Relaxed structures from a DFT study of the reaction GeH4(g) → GeH3* + H* (dissociative adsorption) at the two atoms of one dimer (bare Si and bare Si) on clean Si0.75Ge0.25(001)-2×1

They can include metastable forms and reference structures, such as a clean host or a free molecule. Learned potentials proposed many of the starting structures, and made any amorphous part.

A slab (Ge28H36Si85), relaxed in r2SCAN+rVV10 with the first 64 atoms held:
149
Lattice="15.5313 0 0 0 15.5313 0 0 0 25" pbc="T T F"
H 1.941 0.808 6.032
H 5.824 0.808 6.032
H 9.707 0.808 6.032
H 13.59 0.77 6
H 1.941 3.074 6.032
H 5.824 3.074 6.032
H 9.707 3.074 6.032
H 13.59 3.112 6
H 1.941 4.691 6.032
H 5.824 4.691 6.032
H 9.707 4.653 6
H 13.59 4.653 6
H 1.941 6.957 6.032
H 5.824 6.957 6.032
H 9.707 6.995 6
H 13.59 6.995 6
H 1.941 8.536 6
H 5.824 8.574 6.032
H 9.707 8.574 6.032
H 13.59 8.574 6.032
H 5.824 10.84 6.032
H 9.707 10.84 6.032
H 13.59 10.84 6.032
H 1.941 10.878 6
H 1.941 12.457 6.032
H 5.824 12.457 6.032
H 9.707 12.457 6.032
H 13.59 12.457 6.032
H 1.941 14.723 6.032
H 5.824 14.723 6.032
H 9.707 14.723 6.032
H 13.59 14.723 6.032
Si 1.941 1.941 7
Si 5.824 1.941 7
Si 9.707 1.941 7
Ge 13.59 1.941 7
Si 1.941 5.824 7
Si 5.824 5.824 7
Ge 9.707 5.824 7
Ge 13.59 5.824 7
Ge 1.941 9.707 7
Si 5.824 9.707 7
Si 9.707 9.707 7
Si 13.59 9.707 7
Si 1.941 13.59 7
Si 5.824 13.59 7
Si 9.707 13.59 7
Si 13.59 13.59 7
Si 0 1.941 8.373
Ge 3.883 1.941 8.373
Si 7.766 1.941 8.373
Si 11.649 1.941 8.373
Ge 0 5.824 8.373
Si 3.883 5.824 8.373
Si 7.766 5.824 8.373
Si 11.649 5.824 8.373
Si 0 9.707 8.373
Si 3.883 9.707 8.373
Si 7.766 9.707 8.373
Si 11.649 9.707 8.373
Ge 0 13.59 8.373
Ge 3.883 13.59 8.373
Si 7.766 13.59 8.373
Si 11.649 13.59 8.373
Si 7.753 -0.001 9.729
Si 3.884 3.907 9.742
Si 7.682 3.886 9.705
Si 11.678 3.882 9.71
Si 15.477 3.855 9.746
Si 0.021 7.792 9.74
Si 3.934 7.769 9.721
Si 3.879 11.626 9.737
Si 7.732 11.647 9.711
Si 11.649 11.648 9.712
Si 15.501 11.623 9.738
Ge 11.703 0 9.768
Si 15.514 0.026 9.751
Ge 7.75 7.766 9.764
Ge 11.695 7.765 9.757
Ge 3.948 15.528 9.811
Si 1.932 0.008 11.041
Si 9.696 0.001 11.037
Si 1.908 3.877 11.007
Ge 9.669 3.884 10.999
Si 1.985 7.772 11.007
Si 1.918 11.649 11.016
Si 9.685 11.644 10.986
Si 9.733 7.767 11.077
Si 13.643 0.007 11.223
Si 13.561 3.847 11.172
Si 5.789 3.889 11.155
Si 5.814 7.77 11.183
Ge 13.664 7.787 11.239
Ge 13.566 11.646 11.2
Ge 5.807 11.669 11.193
Si 5.9 15.509 11.22
Si 1.94 1.948 12.343
Si 1.935 5.821 12.323
Si 1.944 9.709 12.343
Si 9.726 9.729 12.348
Si 1.946 13.597 12.343
Si 9.689 13.575 12.313
Si 9.696 1.928 12.357
Si 9.721 5.829 12.37
Si 13.543 1.942 12.6
Ge 5.81 1.951 12.602
Ge 5.809 5.828 12.607
Si 5.852 13.61 12.644
Si 13.635 13.609 12.611
Ge 13.601 5.769 12.658
Ge 5.842 9.681 12.66
Si 13.6 9.725 12.681
Si 11.505 1.862 13.843
Si 3.751 1.84 13.873
Ge 0.066 2.038 13.9
Si 0.156 5.708 13.899
Si 3.744 5.933 13.867
Si 11.509 5.891 13.881
Si 3.752 9.562 13.891
Si 11.549 9.595 13.899
Si 0.124 9.824 13.892
Si 7.931 9.832 13.907
Si 0.118 13.469 13.878
Si 7.902 13.475 13.873
Si 3.789 13.727 13.852
Ge 11.566 13.684 13.877
Ge 7.867 2.068 13.963
Ge 7.883 5.733 13.96
Si 2.916 3.885 14.597
Si 1.001 7.772 14.613
Si 8.813 7.801 14.635
Si 10.64 11.62 14.638
Si 0.992 15.499 14.634
Si 8.782 15.518 14.603
Ge 2.916 11.655 14.672
Si 10.765 3.873 14.842
Si 11.002 0.04 15.312
Si 3.217 7.745 15.321
Si 11.038 7.746 15.311
Si 8.414 11.665 15.348
Si 0.713 3.902 15.358
Si 0.614 11.652 15.353
Ge 3.287 0.004 15.452
Ge 8.388 3.892 15.624
H 13.538 2.58 16.257
H 13.512 5.158 16.265
H 11.409 3.843 16.448
Ge 13.007 3.862 16.855
H 12.92 3.858 18.371

A slab (Ge28H36Si85), relaxed in r2SCAN+rVV10 with the first 64 atoms held:
149
Lattice="15.5313 0 0 0 15.5313 0 0 0 25" pbc="T T F"
H 1.941 0.808 6.032
H 5.824 0.808 6.032
H 9.707 0.808 6.032
H 13.59 0.77 6
H 1.941 3.074 6.032
H 5.824 3.074 6.032
H 9.707 3.074 6.032
H 13.59 3.112 6
H 1.941 4.691 6.032
H 5.824 4.691 6.032
H 9.707 4.653 6
H 13.59 4.653 6
H 1.941 6.957 6.032
H 5.824 6.957 6.032
H 9.707 6.995 6
H 13.59 6.995 6
H 1.941 8.536 6
H 5.824 8.574 6.032
H 9.707 8.574 6.032
H 13.59 8.574 6.032
H 5.824 10.84 6.032
H 9.707 10.84 6.032
H 13.59 10.84 6.032
H 1.941 10.878 6
H 1.941 12.457 6.032
H 5.824 12.457 6.032
H 9.707 12.457 6.032
H 13.59 12.457 6.032
H 1.941 14.723 6.032
H 5.824 14.723 6.032
H 9.707 14.723 6.032
H 13.59 14.723 6.032
Si 1.941 1.941 7
Si 5.824 1.941 7
Si 9.707 1.941 7
Ge 13.59 1.941 7
Si 1.941 5.824 7
Si 5.824 5.824 7
Ge 9.707 5.824 7
Ge 13.59 5.824 7
Ge 1.941 9.707 7
Si 5.824 9.707 7
Si 9.707 9.707 7
Si 13.59 9.707 7
Si 1.941 13.59 7
Si 5.824 13.59 7
Si 9.707 13.59 7
Si 13.59 13.59 7
Si 0 1.941 8.373
Ge 3.883 1.941 8.373
Si 7.766 1.941 8.373
Si 11.649 1.941 8.373
Ge 0 5.824 8.373
Si 3.883 5.824 8.373
Si 7.766 5.824 8.373
Si 11.649 5.824 8.373
Si 0 9.707 8.373
Si 3.883 9.707 8.373
Si 7.766 9.707 8.373
Si 11.649 9.707 8.373
Ge 0 13.59 8.373
Ge 3.883 13.59 8.373
Si 7.766 13.59 8.373
Si 11.649 13.59 8.373
Si 7.753 0.003 9.731
Si 3.881 3.906 9.744
Si 7.682 3.886 9.708
Si 11.679 3.882 9.712
Si 15.477 3.855 9.747
Si 0.022 7.794 9.738
Si 3.935 7.77 9.721
Si 3.879 11.626 9.736
Si 7.728 11.646 9.706
Si 11.65 11.648 9.708
Si 15.502 11.624 9.735
Ge 11.702 0 9.768
Si 15.513 0.025 9.75
Ge 7.752 7.759 9.767
Ge 11.695 7.765 9.758
Ge 3.947 15.528 9.812
Si 1.931 0.009 11.041
Si 9.696 -0.001 11.04
Si 1.906 3.878 11.013
Ge 9.671 3.88 11.003
Si 1.985 7.776 11.006
Si 1.918 11.65 11.012
Si 9.682 11.64 10.972
Si 9.736 7.757 11.084
Si 13.643 0.007 11.222
Si 13.561 3.848 11.173
Si 5.787 3.889 11.158
Si 5.815 7.768 11.186
Ge 13.666 7.793 11.237
Ge 13.569 11.648 11.194
Ge 5.806 11.67 11.191
Si 5.9 15.512 11.222
Si 1.931 1.944 12.347
Si 1.931 5.827 12.322
Si 1.946 9.714 12.343
Si 9.721 9.727 12.332
Si 1.945 13.595 12.34
Si 9.681 13.568 12.299
Si 9.689 1.928 12.371
Si 9.721 5.816 12.393
Si 13.547 1.941 12.598
Ge 5.795 1.954 12.61
Ge 5.797 5.825 12.614
Si 5.859 13.611 12.64
Si 13.631 13.607 12.609
Ge 13.611 5.775 12.652
Ge 5.851 9.682 12.656
Si 13.598 9.733 12.678
Si 3.795 13.735 13.842
Ge 11.537 13.671 13.833
Si 3.734 1.847 13.884
Si 11.529 1.855 13.865
Ge 0.056 2.044 13.91
Si 0.155 5.711 13.901
Si 3.73 5.927 13.874
Si 11.55 5.912 13.918
Si 3.761 9.558 13.884
Si 11.524 9.625 13.857
Si 0.125 9.828 13.89
Si 7.937 9.85 13.902
Si 0.118 13.477 13.874
Si 7.906 13.454 13.872
Ge 7.853 2.056 13.975
Ge 7.872 5.74 13.976
Si 2.873 3.887 14.609
Si 0.999 7.774 14.611
Si 8.808 7.816 14.631
Si 0.987 15.508 14.636
Si 8.775 15.501 14.599
Si 10.681 3.885 14.672
Ge 2.947 11.658 14.658
Si 10.694 11.628 14.792
Si 10.996 0.011 15.301
Si 3.215 7.749 15.32
Si 11.036 7.791 15.299
Si 0.65 11.658 15.339
Si 0.672 3.909 15.376
Si 8.371 11.663 15.406
Ge 3.283 0.001 15.454
Ge 8.413 3.889 15.612
H 13.422 10.373 16.441
H 11.293 11.639 16.471
H 13.405 12.929 16.483
Ge 12.821 11.638 17.013
H 12.649 11.611 18.522

A slab (Ge28H36Si85), relaxed in r2SCAN+rVV10 with the first 64 atoms held:
149
Lattice="15.5313 0 0 0 15.5313 0 0 0 25" pbc="T T F"
H 1.941 0.808 6.032
H 5.824 0.808 6.032
H 9.707 0.808 6.032
H 13.59 0.77 6
H 1.941 3.074 6.032
H 5.824 3.074 6.032
H 9.707 3.074 6.032
H 13.59 3.112 6
H 1.941 4.691 6.032
H 5.824 4.691 6.032
H 9.707 4.653 6
H 13.59 4.653 6
H 1.941 6.957 6.032
H 5.824 6.957 6.032
H 9.707 6.995 6
H 13.59 6.995 6
H 1.941 8.536 6
H 5.824 8.574 6.032
H 9.707 8.574 6.032
H 13.59 8.574 6.032
H 5.824 10.84 6.032
H 9.707 10.84 6.032
H 13.59 10.84 6.032
H 1.941 10.878 6
H 1.941 12.457 6.032
H 5.824 12.457 6.032
H 9.707 12.457 6.032
H 13.59 12.457 6.032
H 1.941 14.723 6.032
H 5.824 14.723 6.032
H 9.707 14.723 6.032
H 13.59 14.723 6.032
Si 1.941 1.941 7
Si 5.824 1.941 7
Si 9.707 1.941 7
Ge 13.59 1.941 7
Si 1.941 5.824 7
Si 5.824 5.824 7
Ge 9.707 5.824 7
Ge 13.59 5.824 7
Ge 1.941 9.707 7
Si 5.824 9.707 7
Si 9.707 9.707 7
Si 13.59 9.707 7
Si 1.941 13.59 7
Si 5.824 13.59 7
Si 9.707 13.59 7
Si 13.59 13.59 7
Si 0 1.941 8.373
Ge 3.883 1.941 8.373
Si 7.766 1.941 8.373
Si 11.649 1.941 8.373
Ge 0 5.824 8.373
Si 3.883 5.824 8.373
Si 7.766 5.824 8.373
Si 11.649 5.824 8.373
Si 0 9.707 8.373
Si 3.883 9.707 8.373
Si 7.766 9.707 8.373
Si 11.649 9.707 8.373
Ge 0 13.59 8.373
Ge 3.883 13.59 8.373
Si 7.766 13.59 8.373
Si 11.649 13.59 8.373
Si 7.751 0.002 9.733
Si 15.514 0.026 9.748
Si 3.881 3.907 9.745
Si 7.681 3.887 9.71
Si 11.677 3.881 9.709
Si 15.477 3.856 9.747
Si 0.025 7.793 9.736
Si 3.935 7.769 9.72
Ge 11.701 7.765 9.75
Si 3.88 11.626 9.738
Si 7.732 11.646 9.712
Si 11.65 11.649 9.708
Si 15.501 11.623 9.737
Ge 11.702 0 9.766
Ge 7.752 7.761 9.769
Ge 3.948 15.528 9.812
Si 1.931 0.01 11.038
Si 1.905 3.879 11.014
Ge 9.672 3.877 11.003
Si 1.986 7.775 11.002
Si 1.918 11.65 11.016
Si 9.689 11.64 10.983
Si 9.697 15.53 11.039
Si 9.746 7.756 11.072
Si 13.643 0.008 11.217
Si 13.557 3.849 11.169
Si 5.786 3.892 11.162
Si 5.81 7.768 11.186
Ge 13.668 7.791 11.229
Ge 13.565 11.648 11.195
Ge 5.806 11.67 11.197
Si 5.897 15.513 11.228
Si 1.929 1.945 12.346
Si 1.928 5.83 12.324
Si 1.939 9.709 12.341
Si 9.732 9.723 12.331
Si 1.939 13.598 12.34
Si 9.683 13.569 12.312
Si 9.689 1.925 12.372
Si 9.729 5.817 12.379
Si 13.542 1.941 12.592
Ge 5.79 1.956 12.616
Ge 5.796 5.829 12.622
Ge 13.596 5.776 12.644
Si 5.844 13.61 12.65
Si 13.631 13.612 12.605
Ge 5.838 9.679 12.662
Si 13.589 9.727 12.671
Si 3.727 1.849 13.889
Si 11.527 1.861 13.864
Ge 0.051 2.039 13.903
Si 0.14 5.709 13.891
Ge 7.9 5.757 13.937
Si 3.724 5.927 13.882
Si 11.54 5.929 13.917
Si 3.743 9.563 13.893
Si 11.542 9.58 13.891
Si 0.111 9.827 13.88
Si 7.952 9.814 13.868
Si 0.111 13.476 13.873
Si 7.897 13.472 13.874
Si 3.778 13.732 13.854
Ge 11.56 13.686 13.868
Ge 7.85 2.066 13.978
Si 2.857 3.887 14.611
Si 0.967 7.773 14.608
Si 10.65 11.612 14.621
Si 0.978 15.505 14.638
Si 8.777 15.517 14.613
Si 10.685 3.899 14.657
Ge 2.903 11.659 14.668
Si 8.766 7.816 14.795
Si 10.998 0.031 15.322
Si 3.181 7.749 15.32
Si 8.423 11.642 15.318
Si 0.601 11.654 15.344
Si 0.652 3.908 15.367
Si 11.085 7.771 15.39
Ge 3.273 0.004 15.46
Ge 8.422 3.916 15.588
H 5.995 9.096 16.389
H 8.166 7.898 16.502
H 6.089 6.568 16.669
Ge 6.657 7.914 17.065
H 6.838 8.088 18.563
